Relaxed point defects in GaAl7N8 (Cm)

Each is one defect in a periodic cell, named by the atoms that it adds and removes. Nearby atoms may have rearranged, and its site needn't be the most stable one. Unless it was free, the lattice is the bulk crystal's, which may come from another functional.

Ga in place of one N atom (Al28Ga5N31, charge +4), relaxed in r2SCAN:
64
Lattice="-5.009 -6.2308 -5.3956 5.009 -6.2308 5.3956 -5.0095 -6.2308 5.397" pbc="T T T"
Al -5.045 -7.796 -2.696
N -4.432 -9.358 -1.867
Al -2.554 -9.356 -1.882
N -4.443 -6.264 -1.769
Al -2.537 -6.251 -1.82
Al -2.431 -3.083 -1.746
Al -0.266 -9.074 -0.265
Ga -4.93 -9.245 -0.059
N -1.987 -12.438 0.013
N -2.048 -9.34 -0.025
N -1.965 -6.241 -0.016
Ga -0.034 -6.195 -0.001
N -1.891 -3.126 0.022
Al 0.001 -3.114 0.028
N -7.039 -9.408 0.066
Al -6.526 -11.037 0.834
N -4.575 -10.967 0.903
Al -2.58 -10.905 0.897
N 0.627 -7.936 0.908
Al -2.555 -7.757 0.921
Al -2.505 -4.679 0.915
N 0.612 -4.653 0.92
N 0.612 -1.555 0.933
N -4.433 -7.749 0.956
Al -5.028 -14.009 2.627
N -6.951 -10.887 2.646
N -6.92 -14.017 2.68
N -1.92 -14.045 2.728
N -2.034 -10.915 2.703
Al -5.021 -7.777 2.734
N -1.92 -7.801 2.682
Al -0.044 -7.795 2.679
N -1.913 -4.683 2.709
Al -0.025 -4.695 2.685
Al -4.935 -10.893 2.812
Al -0.244 -10.985 3.026
N -4.449 -15.566 3.544
N 0.646 -9.401 3.45
N 0.626 -6.266 3.52
Al -2.547 -15.609 3.585
N -4.432 -12.494 3.567
Al -2.557 -12.522 3.61
N -4.441 -9.324 3.625
Al -2.558 -9.309 3.604
N -4.389 -6.206 3.585
Al -2.49 -6.235 3.586
Al 2.513 -6.217 3.557
Al 0.117 -6.395 5.274
N -1.795 -6.336 5.332
N -1.912 -12.459 5.381
Al -0.011 -12.472 5.436
N -1.949 -9.362 5.372
Ga -0.012 -9.379 5.427
Ga 4.958 -6.293 5.355
Al -2.449 -13.962 6.313
N 0.613 -10.952 6.306
Al -2.508 -10.909 6.291
Al -2.496 -7.796 6.284
N 0.661 -7.809 6.284
Al 2.535 -7.818 6.326
Ga -3.687 -16.335 6.729
N -1.898 -14.015 8.104
N -1.905 -10.903 8.077
Al -0.017 -10.908 8.076

Ga in place of one N atom (Al28Ga5N31, charge +6), loosely relaxed in r2SCAN:
64
Lattice="-5.009 -6.2308 -5.3956 5.009 -6.2308 5.3956 -5.0095 -6.2308 5.397" pbc="T T T"
Al -5.048 -7.782 -2.681
Al -2.551 -9.354 -1.881
N -4.429 -9.345 -1.863
N -4.425 -6.239 -1.783
Al -2.534 -6.243 -1.817
Al -2.328 -3.071 -1.592
Al -0.268 -8.982 -0.289
Ga -0.145 -0.282 -0.156
Ga -4.906 -9.265 -0.059
N -2.021 -9.34 -0.015
Al -4.973 -6.218 0.038
N -1.963 -6.234 -0.005
Ga -0.045 -6.147 -0.01
N -7.059 -9.375 0.096
N -1.85 -3.123 0.128
Al 0.038 -3.143 0.076
Al -6.559 -11.034 0.827
N -4.577 -10.968 0.904
Al -2.567 -10.905 0.885
N 0.663 -7.945 0.937
Al -2.56 -7.756 0.925
N -4.443 -7.748 0.935
N 0.62 -1.563 0.949
Al -2.499 -4.686 0.967
N 0.631 -4.672 0.95
Al -5.034 -14.002 2.637
N -6.918 -14.007 2.691
N -2.02 -10.894 2.684
N -6.962 -10.844 2.66
Al -5.016 -7.804 2.698
N -1.944 -7.792 2.686
Al -0.094 -7.746 2.704
N -1.918 -4.681 2.75
Al -0.032 -4.683 2.709
N -1.922 -14.031 2.766
Al -4.926 -10.888 2.798
Al -0.275 -10.96 3.154
N 0.678 -9.389 3.418
N 0.608 -6.256 3.535
Al 2.473 -6.209 3.546
N -4.447 -15.567 3.561
Al -2.553 -15.604 3.6
N -4.435 -12.487 3.574
Al -2.562 -12.495 3.594
N -4.467 -9.324 3.646
Al -2.577 -9.296 3.602
N -4.409 -6.228 3.566
Al -2.504 -6.232 3.603
N -1.862 -12.369 5.336
Al 0.106 -6.388 5.289
N -1.813 -6.328 5.343
N -1.948 -9.341 5.366
N 3.001 -6.237 5.402
Ga -0.032 -9.367 5.5
Al -2.363 -13.83 6.244
Al -2.499 -10.877 6.299
N 0.626 -10.937 6.322
Al -2.494 -7.78 6.296
N 0.659 -7.806 6.296
Al 2.519 -7.82 6.384
Ga -3.34 -15.79 7.086
N -1.931 -14.054 8.08
N -1.906 -10.909 8.081
Al -0.026 -10.907 8.095

Ga in place of one N atom (Al28Ga5N31, charge -2), loosely relaxed in r2SCAN:
64
Lattice="-5.009 -6.2308 -5.3956 5.009 -6.2308 5.3956 -5.0095 -6.2308 5.397" pbc="T T T"
Al -5.032 -7.817 -2.74
Al -2.622 -6.23 -2.1
N -4.53 -6.23 -1.937
N -4.378 -9.33 -1.836
Al -2.487 -9.296 -1.775
Al -2.487 -3.165 -1.775
N -1.961 -12.461 0.001
N -1.911 -9.469 0.033
Ga -5.04 -9.383 -0.017
N -6.963 -9.32 -0.021
Al -0.016 -9.295 0.024
Al -4.733 -6.231 0.009
Ga -1.991 -6.231 -0.027
Al -0.016 -3.166 0.024
N -1.91 -2.992 0.032
Al -7.532 -10.877 0.813
N -4.412 -10.963 0.908
Al -2.528 -10.957 0.916
N 0.604 -10.862 0.881
N 0.604 -1.599 0.881
Al -2.603 -8.016 1.04
N -4.5 -7.87 0.999
N 0.754 -7.87 0.972
N 0.754 -4.591 0.972
Al -2.603 -4.445 1.039
N -6.911 -14.062 2.551
N -6.911 -10.861 2.551
Al -5.021 -13.977 2.703
N -1.901 -14.03 2.687
Al -5.021 -10.945 2.704
N -1.901 -10.892 2.687
Al -0.023 -10.875 2.655
Al 0.006 -7.802 2.683
Al 0.006 -4.659 2.683
N -1.899 -7.886 2.803
Al -5.046 -7.814 2.757
N -1.899 -4.575 2.803
N -4.241 -12.461 3.491
N -4.388 -6.231 3.545
Al -2.486 -6.23 3.518
N -4.448 -15.534 3.621
Al -2.544 -15.514 3.629
Al -2.379 -12.461 3.613
N -4.448 -9.388 3.621
Al -2.544 -9.408 3.629
N 0.631 -9.362 3.559
N 0.566 -6.23 3.59
Al 2.474 -6.23 3.61
N -1.932 -6.23 5.346
Ga -4.827 -12.462 5.403
N -1.784 -12.461 5.421
N -1.954 -9.372 5.375
Ga -0.031 -9.309 5.379
Al -0.034 -6.23 5.381
Ga 4.998 -6.231 5.384
Al -2.523 -7.815 6.208
Al -2.396 -14.01 6.339
Al -2.395 -10.912 6.339
N 0.597 -7.729 6.304
Al 2.481 -7.735 6.312
N 0.509 -10.822 6.395
N -1.906 -14.017 8.164
N -1.906 -10.905 8.164
Al -0.037 -10.878 8.152

Ga in place of one N atom (Al28Ga5N31, charge -4), loosely relaxed in r2SCAN:
64
Lattice="-5.009 -6.2308 -5.3956 5.009 -6.2308 5.3956 -5.0095 -6.2308 5.397" pbc="T T T"
Al -4.963 -7.738 -2.694
N -4.371 -9.337 -1.834
Al -2.501 -9.306 -1.803
Al -2.537 -6.197 -1.747
N -4.424 -6.272 -1.618
N -6.919 -9.22 -0.076
Al -4.705 -12.41 -0.011
Ga -4.978 -9.269 -0.015
N -1.96 -9.211 -0.032
Ga -0.034 -6.168 0.01
Al -0.041 -3.032 0.012
N -2.74 -12.228 0.075
N -1.977 -6.204 0.064
N -1.961 -3.119 0.054
Ga 0.679 -11.118 0.796
Al -6.972 -10.938 0.895
Al -1.761 -10.902 0.892
N 0.604 -7.734 0.883
N 0.599 -4.61 0.895
N -4.966 -10.851 0.974
N -4.421 -7.757 0.995
Al -2.549 -7.762 0.957
Al -2.539 -4.648 0.951
N 0.801 -1.8 1.063
N -6.883 -13.955 2.744
N -1.859 -13.951 2.676
Al -5.007 -13.946 2.677
N -1.861 -7.821 2.696
Al 0.013 -7.805 2.672
N -1.868 -4.609 2.71
Al 0.011 -4.636 2.675
Al -4.994 -10.863 2.778
N -1.951 -10.87 2.824
Al -5.056 -7.769 2.795
N -6.864 -10.892 2.887
Al -0.034 -10.911 2.928
N -4.199 -6.231 3.321
N -4.394 -15.471 3.505
N 0.573 -6.216 3.453
Al -2.5 -15.515 3.576
N -4.372 -12.439 3.584
Al -2.491 -12.439 3.625
N -4.389 -9.332 3.631
Al -2.516 -9.314 3.638
N 0.621 -9.3 3.649
Al 2.499 -9.339 3.637
Al -2.392 -6.222 3.608
Al 2.477 -6.213 3.637
Ga -5.153 -6.698 5.14
Al -5.041 -15.409 5.285
N -1.687 -6.357 5.317
N -1.922 -12.431 5.444
N -1.925 -9.353 5.423
Al -0.024 -12.469 5.523
Ga -0.004 -9.313 5.462
Al -2.532 -14.014 6.289
Al -2.519 -10.87 6.328
Al -2.421 -7.747 6.307
Al 2.52 -7.686 6.258
N 0.59 -10.914 6.351
N 0.617 -7.787 6.363
N -1.968 -14.025 8.075
N -1.873 -10.883 8.127
Al 0.048 -10.886 8.163

Ga in place of one N atom (Al28Ga5N31, charge +3, atomic moments summing to 0.6 μB), loosely relaxed in r2SCAN:
64
Lattice="-5.009 -6.2308 -5.3956 5.009 -6.2308 5.3956 -5.0095 -6.2308 5.397" pbc="T T T"
Al -5.037 -7.77 -2.707
N -4.459 -9.355 -1.883
Al -2.591 -9.363 -1.897
N -4.422 -6.262 -1.752
Al -2.511 -6.247 -1.785
Al -2.473 -3.13 -1.765
Al -0.346 -9.023 -0.363
Ga -4.936 -9.272 -0.062
N -2.008 -12.44 0
N -7.071 -9.445 0.05
N -2.106 -9.325 -0.041
N -1.953 -6.261 0.019
Ga -0.019 -6.205 0.006
N -1.888 -3.123 0.022
Al 0.003 -3.093 0.024
N -4.567 -10.958 0.928
Al -2.563 -10.905 0.906
N 0.592 -7.986 0.895
Al -2.577 -7.761 0.946
Al -2.508 -4.676 0.909
N 0.609 -4.65 0.918
N 0.602 -1.516 0.92
Al -6.554 -11.02 0.972
N -4.456 -7.763 0.951
Al -5.009 -13.971 2.607
N -6.911 -14.019 2.703
N -1.905 -14.037 2.718
N -1.939 -10.906 2.698
Al -5.029 -7.799 2.733
N -1.911 -7.799 2.696
Al -0.03 -7.83 2.698
N -1.924 -4.685 2.705
Al -0.043 -4.697 2.675
N -6.795 -10.931 2.8
Al -4.897 -10.899 2.869
Al -0.088 -10.927 2.971
N -4.449 -15.537 3.481
N 0.609 -6.257 3.513
N -4.39 -6.223 3.541
Al -2.546 -15.601 3.561
N -4.367 -12.505 3.591
Al -2.495 -12.507 3.613
N -4.388 -9.315 3.639
Al -2.509 -9.316 3.621
N 0.621 -9.345 3.602
Al -2.493 -6.234 3.598
Al 2.499 -6.235 3.556
Al 0.104 -6.359 5.28
N -1.921 -12.487 5.407
Al -0.02 -12.472 5.438
N -1.961 -9.353 5.412
Ga -0.016 -9.36 5.449
N -1.814 -6.292 5.37
Ga -3.859 -16.495 6.319
Al -2.483 -14.016 6.325
N 0.61 -10.955 6.309
Al -2.51 -10.917 6.296
Al -2.508 -7.778 6.297
N 0.659 -7.774 6.285
Al 2.533 -7.813 6.313
N -1.911 -14.04 8.108
N -1.913 -10.911 8.086
Al -0.019 -10.911 8.067
Ga -0.067 -12.458 10.715

Ga in place of one N atom (Al28Ga5N31, charge +1, atomic moments summing to 0.6 μB), loosely relaxed in r2SCAN:
64
Lattice="-5.009 -6.2308 -5.3956 5.009 -6.2308 5.3956 -5.0095 -6.2308 5.397" pbc="T T T"
Al -5.023 -7.739 -2.716
N -4.396 -9.332 -1.925
Al -2.531 -9.336 -1.874
Al -2.507 -6.201 -1.787
Al -2.481 -3.13 -1.777
N -4.433 -6.247 -1.714
Al -0.193 -9.247 -0.19
Ga -4.931 -9.262 -0.1
N -6.885 -9.331 -0.031
N -2.036 -9.332 -0.032
N -1.958 -6.235 0.02
Ga -0.02 -6.231 0.01
N -1.896 -3.104 0.026
Al -0.004 -3.081 0.009
N -4.542 -10.93 0.925
Al -2.548 -10.901 0.909
N 0.585 -7.913 0.89
N -4.396 -7.768 0.924
Al -2.528 -7.766 0.924
Al -2.51 -4.664 0.904
N 0.603 -4.631 0.905
N 0.583 -1.468 0.884
Al -6.721 -10.927 0.965
N -6.927 -13.984 2.694
Al -5.025 -13.977 2.679
N -1.895 -14.017 2.705
N -1.984 -10.895 2.742
Al -5.029 -7.829 2.666
N -1.894 -7.8 2.692
Al -0.013 -7.823 2.686
N -1.921 -4.666 2.698
Al -0.034 -4.667 2.665
Al -4.873 -10.902 2.842
N -6.72 -10.902 2.854
Al -0.114 -10.867 3.026
N -4.387 -6.272 3.434
N -4.435 -15.55 3.527
N 0.585 -6.231 3.505
Al 2.452 -6.239 3.513
Al -2.519 -15.583 3.591
N -4.354 -12.502 3.603
Al -2.493 -12.503 3.634
N -4.388 -9.301 3.632
Al -2.523 -9.295 3.629
Al -2.485 -6.23 3.587
N 0.616 -9.296 3.667
N -1.772 -6.287 5.342
Al 0.12 -6.31 5.313
N -1.917 -12.475 5.43
N -1.979 -9.332 5.425
N 2.885 -6.246 5.352
Al -0.014 -12.477 5.464
Ga -0.031 -9.316 5.478
Al -2.513 -14.064 6.294
Al -2.517 -10.906 6.3
N 0.607 -10.928 6.306
N 0.628 -7.754 6.344
Al 2.494 -7.815 6.323
Al -2.51 -7.731 6.287
Ga -4.049 -17.194 6.405
N -1.918 -14.042 8.085
N -1.898 -10.906 8.088
Al 0.001 -10.907 8.067
Ga -0.205 -12.484 10.545

Ga in place of one N atom (Al28Ga5N31, charge +5, atomic moments summing to 0.6 μB), loosely relaxed in r2SCAN:
64
Lattice="-5.009 -6.2308 -5.3956 5.009 -6.2308 5.3956 -5.0095 -6.2308 5.397" pbc="T T T"
Al -5.044 -7.783 -2.681
N -4.428 -9.342 -1.854
Al -2.55 -9.342 -1.871
N -4.433 -6.246 -1.766
Al -2.533 -6.237 -1.81
Al -2.38 -3.055 -1.686
Al -0.26 -9.035 -0.264
Ga -0.102 -0.184 -0.104
N -1.993 -12.442 0.022
N -2.031 -9.332 -0.01
Ga -4.917 -9.247 -0.047
Al -5.002 -6.224 0.049
N -1.959 -6.23 -0.004
Ga -0.035 -6.166 0.001
N -7.047 -9.382 0.09
N -1.873 -3.117 0.065
Al 0.017 -3.124 0.052
Al -6.542 -11.025 0.838
N -4.571 -10.958 0.912
Al -2.571 -10.896 0.903
N 0.65 -7.935 0.935
Al -2.552 -7.747 0.931
Al -2.497 -4.672 0.943
N 0.623 -4.655 0.941
N 0.619 -1.556 0.947
N -4.431 -7.74 0.955
Al -5.029 -13.997 2.64
N -6.917 -14.001 2.692
N -6.958 -10.856 2.659
N -2.027 -10.898 2.706
Al -5.011 -7.778 2.727
N -1.924 -7.787 2.691
Al -0.062 -7.755 2.702
N -1.91 -4.671 2.733
Al -0.024 -4.678 2.704
N -1.918 -14.029 2.751
Al -4.931 -10.882 2.812
Al -0.257 -10.971 3.087
N 0.67 -9.384 3.434
N 0.624 -6.248 3.538
N -4.443 -15.556 3.561
Al -2.545 -15.597 3.6
N -4.431 -12.482 3.577
Al -2.557 -12.505 3.616
N -4.446 -9.316 3.64
Al -2.561 -9.293 3.612
N -4.387 -6.202 3.584
Al -2.487 -6.222 3.602
Al 2.503 -6.197 3.561
Al 0.116 -6.379 5.292
N -1.799 -6.323 5.346
N -1.892 -12.42 5.377
N -1.942 -9.346 5.377
Ga -0.017 -9.371 5.468
Al -2.406 -13.9 6.312
Al -2.5 -10.888 6.303
N 0.623 -10.939 6.32
Al -2.49 -7.78 6.295
N 0.663 -7.803 6.294
Al 2.53 -7.817 6.359
Ga -3.57 -16.078 6.911
N -1.894 -14.002 8.114
N -1.9 -10.89 8.088
Al -0.017 -10.895 8.092

Ga in place of one N atom (Al28Ga5N31, charge -1, atomic moments summing to 0.6 μB), relaxed in r2SCAN:
64
Lattice="-5.009 -6.2308 -5.3956 5.009 -6.2308 5.3956 -5.0095 -6.2308 5.397" pbc="T T T"
Al -5.038 -7.823 -2.745
Al -2.645 -6.23 -2.143
N -4.54 -6.231 -1.933
N -4.379 -9.33 -1.839
Al -2.492 -9.305 -1.789
Al -2.492 -3.156 -1.789
Ga -1.939 -6.231 -0.066
N -1.96 -12.461 0.002
Ga -5.036 -9.378 -0.021
N -1.917 -9.385 0.032
N -6.958 -9.318 -0.016
Al -0.006 -9.295 0.02
Al -4.814 -6.231 -0.006
Al -0.006 -3.166 0.02
N -1.917 -3.076 0.032
Al -7.529 -10.872 0.82
N -4.405 -10.951 0.903
Al -2.522 -10.933 0.906
N 0.602 -10.86 0.88
N 0.602 -1.602 0.88
N 0.746 -7.867 0.969
N -4.496 -7.841 0.987
N 0.745 -4.595 0.969
Al -2.631 -7.985 1.105
Al -2.631 -4.476 1.104
N -6.912 -14.062 2.566
N -6.912 -10.86 2.566
Al -5.013 -13.982 2.695
N -1.901 -14.041 2.677
Al -5.013 -10.94 2.695
N -1.901 -10.881 2.677
Al -0.029 -10.869 2.651
Al 0.011 -7.797 2.69
Al 0.011 -4.663 2.69
N -1.896 -7.869 2.816
Al -5.048 -7.806 2.76
N -1.896 -4.591 2.816
N -4.237 -12.461 3.477
N -4.445 -15.54 3.615
Al -2.542 -15.515 3.634
Al -2.378 -12.461 3.588
N -4.445 -9.383 3.615
Al -2.542 -9.407 3.635
N 0.63 -9.362 3.557
N -4.385 -6.23 3.551
Al -2.487 -6.23 3.561
N 0.57 -6.231 3.592
Al 2.473 -6.23 3.611
Ga -4.759 -12.462 5.391
N -1.809 -12.461 5.411
N -1.949 -9.373 5.38
Ga -0.027 -9.314 5.375
N -1.926 -6.23 5.371
Al -0.024 -6.23 5.386
Ga 5 -6.231 5.387
Al -2.52 -7.82 6.215
Al -2.402 -14.013 6.338
Al -2.402 -10.91 6.339
Al 2.487 -7.759 6.301
N 0.604 -7.74 6.299
N 0.514 -10.851 6.383
N -1.906 -14.016 8.163
N -1.906 -10.907 8.163
Al -0.039 -10.886 8.155

Ga in place of one N atom (Al28Ga5N31, charge -3, atomic moments summing to 0.6 μB), loosely relaxed in r2SCAN:
64
Lattice="-5.009 -6.2308 -5.3956 5.009 -6.2308 5.3956 -5.0095 -6.2308 5.397" pbc="T T T"
Al -4.98 -7.737 -2.696
N -4.376 -9.334 -1.858
Al -2.507 -9.305 -1.813
Al -2.541 -6.184 -1.762
N -4.43 -6.272 -1.626
N -6.897 -9.226 -0.059
N -2.603 -12.323 0.041
Ga -4.96 -9.277 -0.03
N -1.964 -9.226 -0.04
Ga -0.034 -6.173 0.01
Al -0.022 -3.086 0.017
N -1.976 -6.196 0.052
N -1.933 -3.089 0.055
Ga 0.715 -11.035 0.851
Al -6.941 -10.941 0.895
Al -1.749 -10.908 0.894
Al -2.535 -7.762 0.94
N 0.609 -7.727 0.895
Al -2.532 -4.639 0.942
N 0.601 -4.621 0.908
N -4.896 -10.871 0.957
N -4.404 -7.757 0.973
N 0.733 -1.757 1.007
N -6.912 -13.954 2.728
N -1.873 -13.964 2.695
Al -5.031 -13.945 2.684
Al -5.035 -7.792 2.736
N -1.875 -7.815 2.692
Al 0.002 -7.807 2.676
N -1.892 -4.619 2.713
Al -0.008 -4.64 2.68
Al -4.973 -10.868 2.771
N -1.965 -10.876 2.821
N -6.841 -10.88 2.877
Al -0.05 -10.906 2.956
N -4.259 -6.254 3.366
N -4.407 -15.473 3.504
N 0.567 -6.214 3.464
Al -2.511 -15.525 3.599
N -4.377 -12.444 3.588
Al -2.499 -12.447 3.636
N -4.401 -9.319 3.635
Al -2.522 -9.313 3.633
Al 2.505 -9.333 3.637
Al -2.412 -6.227 3.609
Al 2.448 -6.202 3.59
N 0.621 -9.293 3.666
Ga -5.07 -6.586 5.19
Al -5.05 -15.388 5.278
N -1.696 -6.354 5.315
N -1.919 -12.436 5.449
N -1.948 -9.349 5.425
Al 0.302 -6.205 5.374
Al -0.021 -12.469 5.514
Ga -0.024 -9.315 5.47
Al -2.523 -14.017 6.299
Al -2.518 -10.878 6.325
Al -2.448 -7.74 6.297
Al 2.471 -7.733 6.314
N 0.596 -10.914 6.354
N 0.598 -7.785 6.371
N -1.938 -14.01 8.098
N -1.882 -10.881 8.119
Al 0.033 -10.884 8.157

Al in place of one N atom (Al29Ga4N31, charge +2), loosely relaxed in r2SCAN:
64
Lattice="-5.009 -6.2308 -5.3956 5.009 -6.2308 5.3956 -5.0095 -6.2308 5.397" pbc="T T T"
Al -5.033 -7.736 -2.722
N -4.425 -9.339 -1.917
Al -2.542 -9.341 -1.868
Al -2.519 -6.219 -1.765
Al -2.493 -3.118 -1.755
N -4.43 -6.25 -1.735
Al -0.208 -9.222 -0.193
Ga -4.94 -9.248 -0.12
N -2.042 -9.339 -0.021
N -1.97 -6.24 0.035
Ga -0.03 -6.233 0.022
N -1.907 -3.098 0.038
Al -0.011 -3.073 0.022
N -6.988 -12.356 0.053
N -7.063 -9.465 0.053
Al -8.663 -10.974 0.675
N -4.539 -10.931 0.949
Al -2.545 -10.902 0.912
N 0.558 -7.899 0.893
N -4.435 -7.778 0.909
Al -2.545 -7.767 0.937
Al -2.524 -4.662 0.907
N 0.595 -4.63 0.904
N 0.564 -1.475 0.887
Al -6.423 -10.889 1.113
N -6.933 -13.986 2.706
Al -5.032 -13.973 2.673
N -1.906 -14.034 2.718
N -1.902 -10.897 2.693
Al -5.043 -7.839 2.667
N -1.901 -7.784 2.712
Al -0.021 -7.829 2.686
N -1.937 -4.667 2.705
Al -0.054 -4.671 2.657
Al 0.049 -10.885 2.822
N -6.693 -10.904 2.917
Al -4.824 -10.906 2.959
N -4.415 -6.281 3.41
N -4.459 -15.547 3.515
N 0.548 -6.232 3.528
Al 2.439 -6.239 3.526
Al -2.554 -15.59 3.573
N -4.322 -12.519 3.618
Al -2.447 -12.491 3.626
N -4.357 -9.292 3.648
Al -2.477 -9.311 3.622
N 0.618 -9.311 3.634
Al -2.533 -6.222 3.566
Al 0.088 -6.312 5.308
N -1.921 -12.492 5.433
Al -0.021 -12.457 5.437
N -1.979 -9.316 5.427
Ga -0.033 -9.343 5.437
N 2.897 -6.236 5.364
Al -2.552 -14.055 6.316
Al -2.523 -10.906 6.296
N 0.596 -10.928 6.306
Al 2.476 -7.81 6.327
Al -2.547 -7.749 6.318
N 0.586 -7.744 6.319
N -1.931 -14.046 8.093
N -1.928 -10.908 8.09
Al -0.03 -10.911 8.058
Ga -0.201 -12.478 10.561

Al in place of one N atom (Al29Ga4N31, charge +4), loosely relaxed in r2SCAN:
64
Lattice="-5.009 -6.2308 -5.3956 5.009 -6.2308 5.3956 -5.0095 -6.2308 5.397" pbc="T T T"
Al -3.371 -6.229 -3.467
Al -5.082 -7.884 -2.588
N -4.357 -9.365 -1.787
Al -2.476 -9.357 -1.763
N -4.307 -6.231 -1.808
Al -2.477 -3.105 -1.764
Al -2.239 -6.232 -1.407
N -1.972 -12.459 0.028
N -1.86 -9.369 0.047
Ga -4.946 -9.311 0.029
N -6.902 -9.229 -0.015
Al -4.975 -6.23 0.035
N -1.864 -3.092 0.047
N -6.95 -12.462 0.146
Al -4.984 -12.46 0.058
Al 0.049 -9.376 0.063
Ga 0.053 -6.231 0.086
Al 0.045 -3.087 0.062
Al -2.53 -10.919 0.944
Al -7.292 -10.724 0.856
N -4.327 -7.732 0.948
N 0.734 -10.968 1.043
N -4.432 -10.919 0.975
Al -2.484 -7.926 1.048
N 0.608 -7.829 0.981
N 0.608 -4.632 0.981
Al -2.486 -4.536 1.047
N 0.731 -1.495 1.043
N -1.922 -14.012 2.725
N -6.945 -13.931 2.747
N -6.947 -10.995 2.743
N -1.922 -10.912 2.728
Al -4.998 -7.78 2.733
Al -4.989 -14.023 2.761
Al -4.989 -10.9 2.761
Al -0.073 -10.807 2.807
N -1.879 -7.788 2.788
Al 0.022 -7.776 2.775
N -1.88 -4.67 2.785
Al 0.021 -4.685 2.775
Al -2.528 -15.552 3.623
N -4.42 -12.461 3.629
Al -2.502 -12.463 3.646
Al -2.529 -9.369 3.621
N 0.651 -9.327 3.61
N -4.378 -6.231 3.589
Al 2.493 -6.232 3.613
N -4.424 -15.589 3.653
N -4.424 -9.334 3.654
Al -2.5 -6.229 3.664
N 0.591 -6.23 3.661
Ga 4.936 -6.231 5.338
N -1.864 -12.46 5.42
N -1.897 -9.459 5.382
Ga 0.059 -9.379 5.425
Al -2.489 -13.973 6.342
N 0.681 -10.959 6.343
Al -2.488 -10.949 6.343
Al -2.29 -7.966 6.258
Al 2.479 -7.77 6.337
N 0.577 -7.771 6.369
N -1.884 -14.023 8.12
N -1.885 -10.901 8.121
Al 0.011 -10.912 8.129

Al in place of one N atom (Al29Ga4N31, charge +6), loosely relaxed in r2SCAN:
64
Lattice="-5.009 -6.2308 -5.3956 5.009 -6.2308 5.3956 -5.0095 -6.2308 5.397" pbc="T T T"
Al -5.053 -7.8 -2.694
N -4.432 -9.366 -1.878
Al -2.552 -9.373 -1.891
N -4.428 -6.251 -1.809
Al -2.541 -6.25 -1.841
Al -2.319 -3.122 -1.536
Ga -4.936 -9.284 -0.079
N -2.015 -9.361 -0.033
Al -4.963 -6.22 0.007
N -1.967 -6.25 -0.023
Ga -0.043 -6.178 -0.018
N -7.091 -9.383 0.119
Al 0.048 -3.162 0.077
N -1.838 -3.14 0.163
Al -6.607 -11.05 0.809
N -4.602 -10.984 0.889
Al -2.58 -10.923 0.858
N 0.692 -7.997 0.937
N -4.461 -7.762 0.91
Al -2.571 -7.779 0.898
N 0.63 -4.698 0.94
N 0.616 -1.576 0.936
Al -2.499 -4.712 0.973
Al -5.041 -14.023 2.626
N -6.997 -10.823 2.632
N -6.925 -14.02 2.677
N -2.01 -10.901 2.651
Al -5.04 -7.833 2.67
N -1.96 -7.813 2.662
Al -0.11 -7.777 2.683
Al -0.039 -4.706 2.699
N -1.93 -14.046 2.764
Al -4.961 -10.907 2.781
N -1.928 -4.699 2.755
Al -0.253 -10.968 3.096
N 0.706 -9.408 3.375
N -4.457 -15.59 3.548
N -4.432 -6.26 3.541
N 0.592 -6.287 3.518
Al 2.455 -6.25 3.518
Al -2.564 -15.619 3.608
N -4.441 -12.499 3.558
Al -2.564 -12.49 3.558
N -4.487 -9.344 3.633
Al -2.586 -9.318 3.582
Al -2.521 -6.257 3.589
Al -5.258 -15.259 5.116
Ga -5.165 -6.534 5.225
N -1.85 -12.34 5.291
N -1.952 -9.348 5.344
Al 0.089 -6.403 5.277
N -1.829 -6.346 5.326
N 2.991 -6.262 5.374
Ga -0.031 -9.38 5.467
Al -2.341 -13.801 6.155
Al -2.5 -10.878 6.282
N 0.628 -10.947 6.307
Al -2.498 -7.794 6.283
N 0.65 -7.822 6.284
Al 2.508 -7.829 6.385
Al -3.234 -15.65 7.158
N -1.984 -14.137 8.022
N -1.919 -10.941 8.066
Al -0.038 -10.927 8.076

Al in place of one N atom (Al29Ga4N31, charge -2), loosely relaxed in r2SCAN:
64
Lattice="-5.009 -6.2308 -5.3956 5.009 -6.2308 5.3956 -5.0095 -6.2308 5.397" pbc="T T T"
Al -5.036 -7.826 -2.745
Al -2.651 -6.23 -2.125
N -4.553 -6.23 -1.941
N -4.379 -9.33 -1.836
Al -2.49 -9.292 -1.772
Al -2.49 -3.168 -1.772
N -1.964 -12.461 0.005
N -1.917 -9.472 0.037
Ga -5.042 -9.386 -0.021
N -6.959 -9.319 -0.026
Al -0.021 -9.288 0.027
Al -4.741 -6.231 0.011
Al -1.935 -6.23 -0.044
Al -0.021 -3.173 0.027
N -1.917 -2.989 0.037
Al -7.536 -10.871 0.802
N -4.416 -10.962 0.907
Al -2.534 -10.962 0.917
N 0.601 -10.862 0.879
N 0.601 -1.599 0.879
Al -2.624 -8.024 1.048
N -4.517 -7.87 1.003
N 0.778 -7.884 0.983
N 0.778 -4.577 0.983
Al -2.623 -4.438 1.047
N -6.917 -14.062 2.541
N -6.917 -10.859 2.541
Al -5.026 -13.971 2.705
N -1.9 -14.037 2.683
Al -5.026 -10.952 2.705
N -1.9 -10.886 2.683
Al -0.028 -10.866 2.651
Al 0.004 -7.801 2.682
Al 0.004 -4.66 2.682
N -1.903 -7.89 2.807
Al -5.049 -7.814 2.768
N -1.903 -4.571 2.806
N -4.211 -12.461 3.47
N -4.388 -6.231 3.549
Al -2.488 -6.23 3.514
N -4.452 -15.529 3.622
Al -2.548 -15.51 3.632
Al -2.354 -12.461 3.605
N -4.452 -9.394 3.622
Al -2.549 -9.413 3.632
N 0.63 -9.361 3.56
N 0.563 -6.23 3.589
Al 2.471 -6.23 3.616
N -1.936 -6.23 5.345
Ga -4.74 -12.461 5.402
N -1.786 -12.461 5.424
N -1.95 -9.373 5.37
Ga -0.032 -9.305 5.375
Al -0.039 -6.23 5.38
Ga 4.993 -6.231 5.386
Al -2.527 -7.82 6.198
Al -2.376 -14.019 6.348
Al -2.376 -10.904 6.348
N 0.593 -7.729 6.303
Al 2.475 -7.731 6.313
N 0.493 -10.822 6.398
N -1.904 -14.016 8.174
N -1.904 -10.906 8.174
Al -0.04 -10.878 8.163
